Relaxed structures: Cu3Sn with Ni on 3 of 30 Cu sites

The cell and atoms relaxed within their starting symmetry. The learned potential PET-MAD chose the sites of any additives.

The crystal (Cu27Ni3Sn10), relaxed in r2SCAN:
{"group": "Pm", "cell": {"a": 5.456, "b": 4.28, "c": 23.872, "beta": 96.42}, "sites": [["Cu", "1a", 0.0709, 0, 0.6278], ["Cu", "1a", 0.1731, 0, 0.832], ["Cu", "1a", 0.257, 0, 0.0354], ["Cu", "1a", 0.5618, 0, 0.1431], ["Cu", "1a", 0.5652, 0, 0.6287], ["Cu", "1a", 0.661, 0, 0.8317], ["Cu", "1a", 0.6692, 0, 0.3367], ["Cu", "1a", 0.7716, 0, 0.5362], ["Cu", "1a", 0.7835, 0, 0.0341], ["Cu", "1a", 0.8619, 0, 0.2344], ["Cu", "1a", 0.8724, 0, 0.741], ["Cu", "1a", 0.9619, 0, 0.4286], ["Cu", "1a", 0.9755, 0, 0.9424], ["Cu", "1b", 0.0338, 0.5, 0.5657], ["Cu", "1b", 0.0351, 0.5, 0.0655], ["Cu", "1b", 0.1194, 0.5, 0.2593], ["Cu", "1b", 0.135, 0.5, 0.7692], ["Cu", "1b", 0.2207, 0.5, 0.4552], ["Cu", "1b", 0.2252, 0.5, 0.9721], ["Cu", "1b", 0.3282, 0.5, 0.1686], ["Cu", "1b", 0.3315, 0.5, 0.6578], ["Cu", "1b", 0.432, 0.5, 0.862], ["Cu", "1b", 0.4393, 0.5, 0.3663], ["Cu", "1b", 0.5425, 0.5, 0.5676], ["Cu", "1b", 0.6384, 0.5, 0.7694], ["Cu", "1b", 0.7522, 0.5, 0.9718], ["Cu", "1b", 0.9247, 0.5, 0.3648], ["Ni", "1a", 0.3592, 0, 0.2349], ["Ni", "1a", 0.4669, 0, 0.4307], ["Ni", "1b", 0.8279, 0.5, 0.1679], ["Sn", "1a", 0.0596, 0, 0.1385], ["Sn", "1a", 0.175, 0, 0.3326], ["Sn", "1a", 0.2714, 0, 0.5272], ["Sn", "1a", 0.3669, 0, 0.73], ["Sn", "1a", 0.4694, 0, 0.9338], ["Sn", "1b", 0.5417, 0.5, 0.0714], ["Sn", "1b", 0.6216, 0.5, 0.2639], ["Sn", "1b", 0.7237, 0.5, 0.465], ["Sn", "1b", 0.8385, 0.5, 0.6677], ["Sn", "1b", 0.9357, 0.5, 0.8691]]}
